Relaxed structures from a DFT study of interstitial H near the interface of orthorhombic Hf0.5Zr0.5O2(100) on amorphous SiO2

They can include metastable forms and reference structures, such as a clean host or a free molecule. Learned potentials proposed many of the starting structures, and made any amorphous part.

A periodic cell (HHf25O174Si37Zr25, net moment 1 μB), relaxed in r2SCAN:
262
Lattice="11.3069 0 0 0.0483 11.343 0 0 0 25.8547" pbc="T T T"
O 9.681 7.999 0.004
O 11.188 10.273 0.026
O 6.713 1.087 0.14
O 2.868 6.009 0.161
O 4.924 7.649 0.218
O 9.298 1.881 0.281
O 0.336 6.781 0.315
O 7.241 8.812 0.27
O 4.868 4.115 0.397
O 2.446 10.924 0.366
Zr 2.424 1.846 0.946
Zr 9.114 4.123 0.943
Hf 1.089 4.972 0.938
Hf 3.555 9.306 1.06
Zr 11.3 8.609 1.185
Zr 6.841 10.707 1.24
Zr 4.643 5.841 1.29
Hf 10.466 0.612 1.431
Hf 5.911 2.784 1.355
Hf 8.236 7.393 1.407
O 8.797 10.733 1.743
O 4.256 1.592 1.766
O 10.92 3.68 1.816
O 6.596 6.189 1.848
O 1.866 8.443 1.877
O 7.694 3.322 2.426
O 2.032 3.416 2.432
O 5.34 10.085 2.387
O 0.944 1.089 2.453
O 8.902 5.609 2.579
O 9.927 7.924 2.558
O 6.493 1.024 2.729
O 3.219 5.588 2.668
O 4.167 7.922 2.654
O 11.042 10.238 2.68
O 0.71 6.117 2.929
O 5.294 4.024 3.003
O 7.5 8.651 2.98
O 3.021 10.717 3.014
O 9.791 1.617 3.103
Zr 4.609 0.509 3.609
Zr 0.269 2.855 3.613
Zr 7.065 5.117 3.649
Zr 2.431 7.33 3.62
Zr 9.275 9.696 3.722
Hf 7.953 1.815 4.015
Hf 3.435 4.079 4.02
Hf 10.317 6.301 4.012
Hf 5.659 8.592 3.955
Hf 1.266 10.885 3.975
O 3.499 1.984 4.445
O 10.337 4.239 4.507
O 5.824 6.531 4.461
O 1.247 8.796 4.491
O 8.095 11.101 4.518
O 0.515 1.284 5.027
O 5.072 10.34 5.023
O 7.301 3.559 5.06
O 2.759 5.816 5.127
O 9.579 8.093 5.057
O 1.686 3.557 5.23
O 8.477 5.832 5.216
O 6.187 1.299 5.327
O 3.948 8.086 5.257
O 10.722 10.386 5.268
O 4.69 4.252 5.714
O 0.193 6.522 5.714
O 6.966 8.812 5.674
O 2.481 11.081 5.71
O 9.172 2.017 5.754
Zr 2.316 1.803 6.286
Zr 9.115 4.086 6.299
Zr 4.582 6.351 6.283
Zr 0.084 8.635 6.271
Zr 6.861 10.893 6.287
Hf 10.374 0.637 6.609
Hf 8.132 7.43 6.589
Hf 3.661 9.683 6.61
Hf 5.868 2.881 6.663
Hf 1.375 5.137 6.661
O 6.44 6.23 7.102
O 1.938 8.559 7.124
O 4.148 1.737 7.179
O 10.96 3.975 7.16
O 8.69 10.835 7.166
O 0.835 1.133 7.6
O 9.901 7.96 7.643
O 7.634 3.438 7.724
O 3.158 5.66 7.701
O 5.413 10.24 7.66
O 8.791 5.695 7.842
O 11.047 10.223 7.827
O 2.003 3.397 7.94
O 4.29 7.986 7.862
O 6.539 1.164 7.98
O 0.761 6.27 8.344
O 7.522 8.566 8.326
O 9.773 1.756 8.424
O 5.246 3.955 8.424
O 3.072 10.821 8.373
Zr 6.95 5.23 8.916
Zr 2.515 7.443 8.884
Zr 9.225 9.749 8.889
Zr 4.755 0.65 8.968
Zr 0.185 2.895 8.957
Hf 1.226 10.838 9.146
Hf 10.218 6.436 9.182
Hf 5.71 8.717 9.291
Hf 7.94 1.94 9.356
Hf 3.431 4.053 9.353
O 1.214 8.779 9.647
O 5.7 6.619 9.681
O 10.313 4.369 9.819
O 3.534 1.979 9.988
O 8.287 11.288 9.968
O 0.635 1.224 10.117
O 9.615 8.171 10.237
O 2.732 5.838 10.265
O 5.16 10.474 10.264
O 7.307 3.717 10.421
O 8.418 5.995 10.404
O 10.72 10.396 10.367
O 3.9 8.219 10.546
O 6.194 1.47 10.638
O 1.607 3.559 10.634
O 7.031 8.964 10.942
O 11.319 6.563 11.021
O 9.173 2.222 11.149
O 4.666 4.31 11.057
O 2.266 10.848 11.126
Zr 2.188 1.567 11.523
Zr 9.051 4.299 11.502
Zr 4.463 6.42 11.457
Zr 0.151 8.685 11.453
Hf 10.013 0.431 11.674
Zr 6.757 10.977 11.69
Hf 8.252 7.58 11.84
Hf 1.241 5.284 11.861
Hf 5.915 3.062 12.121
O 6.398 6.402 12.159
O 1.848 8.242 12.292
Hf 3.372 9.527 12.312
O 10.875 4.01 12.522
O 0.28 1.499 12.624
O 8.485 11.126 12.599
O 3.017 5.825 12.848
O 9.903 8.21 12.889
O 3.488 1.001 12.97
O 8.792 5.833 13.002
O 10.998 10.353 12.953
O 5.186 10.402 13.103
O 6.102 1.285 13.152
O 7.46 3.833 13.24
O 4.628 7.771 13.189
O 1.904 3.294 13.275
Si 0.289 2.891 13.422
O 7.305 8.319 13.533
O 4.543 3.436 13.589
Si 6.121 7.27 13.574
Si 4.808 0.518 13.794
O 0.803 5.873 13.785
Si 10.35 9.306 14.025
Si 7.823 5.179 14.154
O 2.715 9.882 14.174
Si 2.283 6.139 14.336
Si 3.169 3.523 14.395
O 6.501 6.054 14.623
O 0.318 8.735 14.825
O 11.048 2.705 14.881
O 9.217 9.629 15.134
O 2.892 4.899 15.189
O 2.549 7.46 15.202
Si 1.889 8.946 15.182
O 4.766 0.678 15.42
O 2.858 2.356 15.48
O 8.705 4.994 15.491
O 0.37 0.298 15.975
Si 11.071 1.772 16.2
Si 4.099 1.837 16.374
O 9.526 7.368 16.445
O 5.05 3.162 16.538
O 9.515 1.578 16.596
Si 9.225 8.959 16.627
Si 9.419 5.781 16.727
O 1.804 9.562 16.699
O 10.814 5.019 17.054
Si 0.564 10.502 17.146
O 0.549 2.633 17.322
O 7.495 3.082 17.307
O 7.798 9.162 17.423
O 10.467 9.691 17.395
Si 6.037 3.59 17.746
O 3.674 1.401 17.882
Si 8.694 2.173 17.85
Si 11.084 3.814 18.121
O 6.096 5.167 18.141
O 8.638 5.583 18.112
O 0.879 11.334 18.502
O 8.065 0.944 18.674
O 9.729 3.1 18.699
Si 7.08 8.925 18.89
O 5.566 2.755 19.047
Si 7.336 5.819 19
O 5.465 9.072 19.177
Si 4.258 1.854 19.347
O 0.661 4.33 19.342
O 7.311 7.391 19.292
O 1.274 6.908 19.687
O 7.797 9.961 19.905
Si 8.445 0.069 19.974
Si 0.318 10.957 19.971
O 4.722 0.541 20.14
O 0.549 9.379 20.08
O 10.07 11.263 20.076
O 3.295 2.666 20.387
O 7.47 5.071 20.418
Si 1.155 5.442 20.372
O 3.085 8.737 20.404
Si 1.551 8.241 20.572
Si 4.693 8.799 20.602
O 2.621 5.104 20.927
O 0.988 0.45 21.132
O 5.072 4.385 21.185
O 7.977 0.885 21.262
O 5.193 7.445 21.343
Si 3.567 3.914 21.423
Si 4.692 0.164 21.721
Si 6.574 4.625 21.684
O 0.172 5.533 21.661
O 5.071 9.937 21.698
O 1.084 7.943 22.1
O 7.203 3.26 22.246
O 3.262 0.42 22.365
Si 7.233 1.668 22.424
Si 1.691 0.661 22.556
O 5.747 1.053 22.562
O 6.495 5.769 22.832
Si 0.454 6.627 22.831
Si 5.46 7.019 22.888
O 3.386 3.674 23.022
O 1.398 2.143 23.141
O 4.082 6.681 23.647
O 10.401 6.787 23.681
O 6.174 8.212 23.746
O 1.224 10.93 23.666
O 8.101 1.43 23.773
O 1.611 6.202 23.861
Si 2.513 2.855 24.123
Si 2.821 6.946 24.665
H 8.611 10.471 24.906
O 3.309 1.732 24.953
O 2.646 8.477 25.157
Si 5.871 8.668 25.249
Si 7.925 1.914 25.278
Si 10.189 6.451 25.269
Si 1.139 11.106 25.255
O 1.874 3.589 25.476
O 10.685 4.799 25.513
O 7.439 3.418 25.638
O 5.209 10.102 25.615
O 0.59 1.231 25.779
O 8.643 5.904 25.813

A periodic cell (HHf25O174Si37Zr25, net moment 1 μB), relaxed in r2SCAN:
262
Lattice="11.3069 0 0 0.0483 11.343 0 0 0 25.8547" pbc="T T T"
O 9.687 7.994 -0.001
O 11.19 10.273 0.028
O 6.733 1.069 0.151
O 2.876 6.008 0.159
O 4.944 7.651 0.22
O 7.263 8.836 0.25
O 9.308 1.884 0.278
O 0.343 6.781 0.311
O 4.876 4.114 0.397
O 2.448 10.921 0.366
Zr 2.425 1.845 0.948
Zr 9.116 4.123 0.941
Hf 1.094 4.973 0.939
Hf 3.558 9.301 1.054
Zr 11.3 8.608 1.184
Zr 4.648 5.84 1.29
Zr 6.838 10.695 1.264
Hf 10.469 0.613 1.431
Hf 5.915 2.779 1.355
Hf 8.234 7.399 1.396
O 8.803 10.739 1.731
O 4.257 1.592 1.768
O 10.921 3.685 1.818
O 6.601 6.194 1.848
O 1.867 8.444 1.873
O 7.695 3.322 2.425
O 2.033 3.416 2.433
O 5.326 10.086 2.397
O 0.944 1.092 2.455
O 8.903 5.611 2.576
O 9.919 7.928 2.554
O 6.49 1.025 2.738
O 3.216 5.588 2.664
O 4.167 7.92 2.652
O 11.044 10.238 2.681
O 0.708 6.124 2.927
O 5.295 4.028 3
O 7.491 8.675 2.961
O 3.017 10.724 3.021
O 9.792 1.619 3.104
Zr 4.604 0.511 3.615
Zr 0.269 2.857 3.614
Zr 7.067 5.119 3.647
Zr 2.43 7.332 3.617
Zr 9.276 9.7 3.719
Hf 7.955 1.818 4.016
Hf 3.436 4.083 4.019
Hf 10.315 6.304 4.01
Hf 5.656 8.595 3.956
Hf 1.264 10.888 3.978
O 3.499 1.99 4.448
O 10.337 4.242 4.507
O 5.826 6.534 4.459
O 1.248 8.798 4.491
O 8.096 11.104 4.517
O 0.514 1.288 5.029
O 5.072 10.342 5.027
O 7.302 3.562 5.059
O 2.76 5.819 5.125
O 9.579 8.096 5.053
O 1.686 3.561 5.23
O 8.478 5.834 5.215
O 6.188 1.301 5.332
O 3.949 8.088 5.257
O 10.721 10.389 5.269
O 4.692 4.255 5.714
O 0.192 6.524 5.713
O 6.969 8.815 5.668
O 2.482 11.085 5.712
O 9.173 2.019 5.756
Zr 2.316 1.807 6.288
Zr 9.116 4.089 6.299
Zr 4.583 6.353 6.283
Zr 0.084 8.637 6.271
Zr 6.862 10.896 6.288
Hf 10.375 0.64 6.611
Hf 8.132 7.432 6.588
Hf 3.661 9.686 6.612
Hf 5.869 2.885 6.664
Hf 1.375 5.141 6.66
O 6.441 6.234 7.101
O 1.938 8.561 7.123
O 4.148 1.741 7.181
O 10.96 3.978 7.161
O 8.69 10.838 7.167
O 0.836 1.136 7.602
O 9.901 7.962 7.641
O 7.635 3.441 7.724
O 3.158 5.663 7.7
O 5.414 10.242 7.661
O 8.792 5.697 7.842
O 11.047 10.225 7.828
O 2.004 3.4 7.94
O 4.291 7.988 7.862
O 6.54 1.167 7.982
O 0.762 6.273 8.343
O 7.522 8.57 8.324
O 9.774 1.759 8.425
O 5.247 3.958 8.424
O 3.073 10.823 8.375
Zr 6.951 5.232 8.917
Zr 2.516 7.445 8.884
Zr 9.226 9.752 8.89
Zr 4.756 0.652 8.97
Zr 0.185 2.897 8.958
Hf 1.227 10.84 9.148
Hf 10.219 6.439 9.182
Hf 5.711 8.719 9.292
Hf 7.941 1.942 9.357
Hf 3.432 4.055 9.354
O 1.215 8.781 9.647
O 5.702 6.622 9.681
O 10.314 4.372 9.82
O 3.535 1.981 9.989
O 8.288 11.29 9.969
O 0.637 1.226 10.118
O 9.616 8.172 10.236
O 2.734 5.841 10.265
O 5.162 10.476 10.265
O 7.308 3.72 10.421
O 8.419 5.997 10.404
O 10.721 10.399 10.368
O 3.901 8.221 10.546
O 6.195 1.473 10.64
O 1.608 3.562 10.635
O 7.034 8.966 10.941
O 11.32 6.565 11.021
O 9.175 2.224 11.15
O 4.667 4.312 11.058
O 2.267 10.851 11.127
Zr 2.189 1.569 11.524
Zr 9.052 4.301 11.503
Zr 4.465 6.422 11.457
Zr 0.152 8.687 11.454
Hf 10.014 0.433 11.676
Zr 6.758 10.979 11.691
Hf 8.253 7.582 11.84
Hf 1.242 5.287 11.862
Hf 5.916 3.064 12.122
O 6.4 6.404 12.159
O 1.85 8.244 12.292
Hf 3.373 9.529 12.312
O 10.877 4.012 12.522
O 0.281 1.501 12.624
O 8.486 11.128 12.6
O 3.018 5.827 12.848
O 9.905 8.211 12.889
O 3.489 1.003 12.971
O 8.794 5.835 13.003
O 10.998 10.355 12.954
O 5.187 10.404 13.104
O 6.103 1.287 13.153
O 7.461 3.835 13.241
O 4.63 7.772 13.189
O 1.906 3.295 13.277
Si 0.291 2.893 13.423
O 7.306 8.322 13.532
O 4.545 3.438 13.59
Si 6.122 7.272 13.574
Si 4.81 0.52 13.796
O 0.805 5.874 13.786
Si 10.352 9.306 14.027
Si 7.825 5.181 14.156
O 2.717 9.884 14.175
Si 2.284 6.141 14.337
Si 3.172 3.525 14.396
O 6.503 6.056 14.624
O 0.32 8.736 14.825
O 11.05 2.706 14.881
O 9.219 9.625 15.137
O 2.894 4.901 15.19
O 2.552 7.461 15.202
Si 1.891 8.947 15.183
O 4.768 0.679 15.422
O 2.863 2.358 15.482
O 8.706 4.994 15.493
O 0.373 0.297 15.973
Si 11.075 1.772 16.2
Si 4.103 1.837 16.377
O 9.531 7.365 16.448
O 5.056 3.16 16.543
O 9.52 1.577 16.598
Si 9.229 8.956 16.629
Si 9.423 5.778 16.73
O 1.807 9.563 16.701
O 10.817 5.016 17.055
Si 0.566 10.502 17.146
O 0.556 2.631 17.32
O 7.502 3.078 17.316
O 7.803 9.155 17.427
O 10.47 9.691 17.396
Si 6.043 3.585 17.753
O 3.676 1.401 17.884
Si 8.703 2.17 17.855
Si 11.092 3.811 18.121
O 8.643 5.579 18.116
O 6.102 5.162 18.151
O 0.877 11.338 18.501
O 8.079 0.937 18.678
O 9.739 3.096 18.702
Si 7.088 8.919 18.895
Si 7.344 5.813 19.009
O 5.571 2.747 19.052
O 5.473 9.066 19.179
Si 4.261 1.849 19.35
O 0.674 4.327 19.339
O 7.319 7.385 19.301
O 1.285 6.904 19.685
O 7.804 9.956 19.909
Si 8.453 0.063 19.98
Si 0.325 10.954 19.972
O 4.721 0.534 20.142
O 0.561 9.376 20.072
O 10.078 11.256 20.09
O 3.301 2.662 20.392
O 7.48 5.061 20.425
Si 1.167 5.439 20.37
O 3.094 8.734 20.407
Si 1.559 8.239 20.57
Si 4.701 8.795 20.604
O 2.634 5.102 20.925
O 1.002 0.445 21.132
O 5.084 4.373 21.196
O 7.981 0.883 21.264
O 5.201 7.439 21.344
Si 3.575 3.911 21.427
Si 4.697 0.159 21.723
Si 6.587 4.617 21.694
O 0.184 5.528 21.659
O 5.08 9.932 21.7
O 1.086 7.942 22.097
O 7.217 3.254 22.262
O 3.269 0.412 22.373
Si 7.24 1.66 22.432
Si 1.698 0.655 22.558
O 5.75 1.052 22.561
O 6.506 5.767 22.836
Si 0.461 6.624 22.827
Si 5.47 7.016 22.889
O 3.388 3.674 23.026
O 1.404 2.138 23.142
O 4.093 6.674 23.647
O 10.407 6.782 23.678
O 6.177 8.215 23.743
O 1.227 10.926 23.668
O 8.102 1.405 23.782
O 1.618 6.201 23.857
H 8.975 9.88 23.889
Si 2.517 2.853 24.125
Si 2.83 6.942 24.661
O 3.314 1.733 24.957
O 2.661 8.473 25.153
Si 5.883 8.676 25.246
Si 7.931 1.907 25.282
Si 10.194 6.448 25.266
Si 1.141 11.104 25.256
O 1.877 3.588 25.478
O 10.688 4.798 25.514
O 7.439 3.41 25.638
O 5.211 10.104 25.623
O 0.595 1.23 25.779
O 8.645 5.903 25.81

A periodic cell (HHf25O174Si37Zr25, charge +1), relaxed in r2SCAN:
262
Lattice="11.3069 0 0 0.0483 11.343 0 0 0 25.8547" pbc="T T T"
O 9.692 7.983 0.004
O 11.201 10.254 0.029
O 6.732 1.053 0.17
O 2.882 6.004 0.155
O 4.954 7.642 0.223
O 7.275 8.838 0.24
O 9.325 1.88 0.287
O 0.359 6.782 0.301
O 4.878 4.114 0.399
O 2.46 10.919 0.381
Zr 2.415 1.842 0.969
Zr 9.12 4.133 0.97
Hf 1.103 4.984 0.972
Hf 3.564 9.297 1.072
Zr 11.298 8.595 1.2
Zr 4.645 5.838 1.307
Zr 6.838 10.673 1.3
Hf 5.895 2.782 1.381
Hf 8.229 7.398 1.4
Hf 10.475 0.602 1.452
O 8.806 10.744 1.74
O 4.246 1.595 1.781
O 10.922 3.692 1.834
O 6.599 6.195 1.858
O 1.871 8.44 1.872
O 7.685 3.315 2.433
O 2.025 3.405 2.447
O 5.303 10.078 2.404
O 0.944 1.086 2.463
O 8.898 5.609 2.584
O 9.903 7.927 2.562
O 3.184 5.578 2.654
O 4.167 7.901 2.657
O 11.043 10.232 2.689
O 6.478 1.015 2.752
O 0.693 6.135 2.924
O 7.475 8.703 2.944
O 5.281 4.04 3.001
O 3.01 10.717 3.031
O 9.789 1.619 3.109
Zr 4.592 0.507 3.635
Zr 0.258 2.854 3.633
Zr 2.426 7.332 3.629
Zr 7.062 5.118 3.663
Zr 9.273 9.7 3.733
Hf 7.947 1.814 4.03
Hf 3.423 4.082 4.03
Hf 10.306 6.305 4.025
Hf 5.649 8.591 3.969
Hf 1.26 10.883 3.995
O 3.494 1.992 4.458
O 10.331 4.245 4.516
O 5.823 6.534 4.466
O 1.24 8.794 4.495
O 8.093 11.103 4.527
O 0.508 1.284 5.039
O 5.067 10.339 5.037
O 7.292 3.559 5.066
O 2.752 5.818 5.126
O 9.57 8.095 5.06
O 1.677 3.56 5.24
O 8.47 5.834 5.222
O 6.183 1.298 5.343
O 3.941 8.086 5.263
O 10.716 10.386 5.278
O 4.684 4.256 5.718
O 0.187 6.525 5.719
O 6.966 8.813 5.668
O 2.48 11.086 5.72
O 9.168 2.02 5.76
Zr 2.308 1.807 6.302
Zr 9.106 4.088 6.312
Zr 4.573 6.351 6.295
Zr 0.076 8.635 6.284
Zr 6.854 10.894 6.301
Hf 10.366 0.639 6.622
Hf 8.123 7.432 6.6
Hf 3.653 9.684 6.625
Hf 5.857 2.883 6.675
Hf 1.364 5.14 6.671
O 6.431 6.236 7.11
O 1.93 8.561 7.13
O 4.139 1.742 7.191
O 10.95 3.98 7.169
O 8.682 10.84 7.176
O 0.827 1.135 7.612
O 9.892 7.963 7.649
O 7.624 3.441 7.732
O 3.147 5.663 7.705
O 5.406 10.241 7.672
O 8.781 5.698 7.85
O 11.039 10.225 7.836
O 4.281 7.987 7.872
O 6.529 1.166 7.993
O 1.992 3.401 7.951
O 0.751 6.276 8.349
O 7.512 8.572 8.33
O 9.763 1.761 8.43
O 5.236 3.962 8.431
O 3.064 10.823 8.382
Zr 6.939 5.234 8.925
Zr 2.506 7.443 8.893
Zr 9.217 9.752 8.899
Zr 4.745 0.651 8.982
Zr 0.173 2.898 8.968
Hf 10.208 6.44 9.19
Hf 1.217 10.842 9.156
Hf 5.702 8.719 9.303
Hf 7.929 1.944 9.365
Hf 3.421 4.054 9.363
O 5.692 6.623 9.693
O 1.21 8.783 9.656
O 10.304 4.375 9.828
O 3.522 1.983 9.997
O 8.283 11.293 9.982
O 0.621 1.227 10.129
O 9.605 8.174 10.246
O 2.723 5.84 10.274
O 5.148 10.475 10.279
O 7.294 3.722 10.43
O 8.406 6.001 10.411
O 10.712 10.398 10.374
O 1.595 3.562 10.647
O 3.89 8.22 10.557
O 6.184 1.473 10.652
O 11.311 6.569 11.028
O 7.024 8.97 10.95
O 4.657 4.313 11.067
O 2.261 10.856 11.133
O 9.164 2.229 11.155
Zr 2.173 1.574 11.532
Zr 9.038 4.305 11.506
Zr 4.456 6.42 11.468
Zr 0.144 8.688 11.458
Hf 10.001 0.436 11.677
Zr 6.749 10.981 11.702
Hf 8.244 7.586 11.848
Hf 1.227 5.287 11.87
Hf 5.906 3.068 12.13
O 6.392 6.404 12.173
O 1.838 8.253 12.309
Hf 3.368 9.531 12.307
O 10.856 4.021 12.534
O 0.265 1.505 12.635
O 8.478 11.131 12.612
O 3.002 5.83 12.856
O 9.896 8.218 12.903
O 3.477 1.023 12.98
O 8.788 5.841 13.008
O 10.995 10.364 12.958
O 5.172 10.412 13.111
O 6.093 1.295 13.167
O 4.621 7.772 13.201
O 1.872 3.309 13.295
O 7.453 3.839 13.254
Si 0.26 2.896 13.432
O 7.298 8.327 13.544
O 4.529 3.453 13.598
Si 6.115 7.275 13.585
Si 4.795 0.529 13.798
O 0.788 5.889 13.795
Si 10.345 9.32 14.027
Si 7.821 5.188 14.158
O 2.711 9.901 14.175
Si 2.268 6.154 14.341
Si 3.151 3.546 14.392
O 6.506 6.064 14.641
O 10.971 2.696 14.879
O 0.306 8.762 14.851
O 9.215 9.647 15.147
O 2.878 4.917 15.2
O 2.539 7.474 15.208
Si 1.888 8.961 15.176
O 4.751 0.695 15.428
O 2.838 2.379 15.479
O 8.717 5.003 15.494
O 0.346 0.307 15.968
Si 11.037 1.773 16.199
Si 4.078 1.858 16.362
O 5.04 3.176 16.55
O 9.523 7.386 16.472
Si 9.24 8.978 16.631
O 9.498 1.548 16.677
Si 9.427 5.794 16.724
O 1.813 9.58 16.7
O 10.827 5.05 17.075
Si 0.572 10.514 17.132
O 0.531 2.639 17.304
O 7.482 3.097 17.344
O 10.467 9.72 17.419
O 7.821 9.205 17.457
Si 6.012 3.6 17.764
O 3.624 1.434 17.868
Si 8.699 2.232 17.892
Si 11.111 3.833 18.117
O 8.63 5.576 18.101
O 6.082 5.173 18.182
O 0.851 0.018 18.489
O 9.747 3.142 18.726
O 8.056 1.056 18.826
Si 7.078 8.913 18.887
Si 7.347 5.822 19.004
O 5.546 2.736 19.055
O 5.47 9.029 19.169
Si 4.219 1.852 19.327
O 0.713 4.29 19.343
O 7.361 7.398 19.311
O 1.273 6.866 19.676
Si 8.524 0.008 19.915
O 7.75 9.996 19.935
O 0.613 9.36 20.027
Si 0.407 10.933 19.955
O 4.653 0.488 20.065
O 10.127 11.205 20.092
O 3.297 2.644 20.417
O 7.49 5.077 20.425
Si 1.184 5.407 20.378
O 3.102 8.66 20.41
Si 1.559 8.191 20.561
Si 4.703 8.73 20.594
O 2.664 5.1 20.924
O 1.016 0.419 21.154
O 5.104 4.325 21.218
O 5.239 7.4 21.345
O 8.309 0.835 21.447
Si 3.58 3.899 21.446
Si 4.675 0.111 21.634
Si 6.596 4.635 21.686
O 0.203 5.488 21.668
O 5.073 9.897 21.663
H 9.181 0.799 21.879
O 1.042 7.929 22.074
O 7.28 3.249 22.201
O 3.311 0.424 22.376
O 5.845 0.984 22.357
Si 7.238 1.702 22.501
Si 1.734 0.651 22.582
Si 0.456 6.602 22.831
O 6.521 5.746 22.855
Si 5.483 7.004 22.909
O 3.393 3.669 23.041
O 1.416 2.135 23.138
O 4.101 6.662 23.645
O 10.403 6.754 23.678
O 6.182 8.216 23.743
O 1.256 10.92 23.678
O 8.088 1.404 23.821
O 1.634 6.209 23.843
Si 2.515 2.856 24.149
Si 2.838 6.943 24.666
O 3.312 1.725 24.96
O 2.68 8.477 25.145
Si 7.93 1.905 25.349
Si 10.199 6.439 25.276
Si 5.887 8.674 25.255
Si 1.154 11.09 25.275
O 1.873 3.586 25.494
O 10.692 4.796 25.534
O 7.437 3.408 25.647
O 5.218 10.102 25.63
O 0.596 1.217 25.78
O 8.644 5.897 25.816
